Relaxed surfaces of AlTi3Nb2N3 (P4/mmm)

Miller indices refer to the conventional cell with roughly a = 3.0 Å, c = 12.6 Å. A slab's termination, or an adsorbate's site, needn't be the most stable one. Unless it was free, the lattice is the bulk crystal's, which may come from another functional.

A (001) slab (1 Al, 3 N, 2 Nb and 3 Ti atoms), relaxed in r2SCAN with the first 2 atoms held:
9
Lattice="2.9627 0 0 0 2.9627 0 0 0 25.2431" pbc="T T F"
Nb 1.481 1.481 11.665
Al 0 0 13.676
N 0 0 7.357
Ti 1.481 1.481 7.519
Ti 0 0 9.487
N 1.481 1.481 9.515
Nb 1.481 1.481 15.71
Ti 0 0 17.836
N 1.481 1.481 17.95

A (110) slab (5 Al, 15 N, 10 Nb and 15 Ti atoms), relaxed in r2SCAN:
45
Lattice="4.1899 0 0 0 12.571 0 0 0 23.1599" pbc="T T F"
N 2.095 4.131 7.283
N 0 6.286 7.297
N 2.095 8.44 7.283
Al 0 0 7.464
Ti 0 4.273 7.486
Ti 2.095 6.286 7.45
Ti 0 8.298 7.486
Nb 2.095 2.03 7.601
Nb 2.095 10.541 7.601
Al 2.095 0 9.52
Nb 0 2.027 9.504
N 0 4.184 9.485
Ti 2.095 4.173 9.51
Ti 0 6.286 9.47
N 2.095 6.286 9.461
N 0 8.387 9.485
Ti 2.095 8.398 9.51
Nb 0 10.544 9.504
Al 0 0 11.58
Nb 2.095 2.004 11.58
Ti 0 4.233 11.58
N 2.095 4.161 11.58
N 0 6.286 11.58
Ti 2.095 6.286 11.58
Ti 0 8.338 11.58
N 2.095 8.41 11.58
Nb 2.095 10.567 11.58
Al 2.095 0 13.64
Nb 0 2.027 13.656
N 0 4.184 13.675
Ti 2.095 4.173 13.65
Ti 0 6.286 13.69
N 2.095 6.286 13.699
N 0 8.387 13.675
Ti 2.095 8.398 13.65
Nb 0 10.544 13.656
Nb 2.095 2.03 15.559
Nb 2.095 10.541 15.559
Al 0 0 15.696
Ti 0 4.273 15.674
Ti 2.095 6.286 15.71
Ti 0 8.298 15.674
N 2.095 4.131 15.877
N 0 6.286 15.863
N 2.095 8.44 15.877
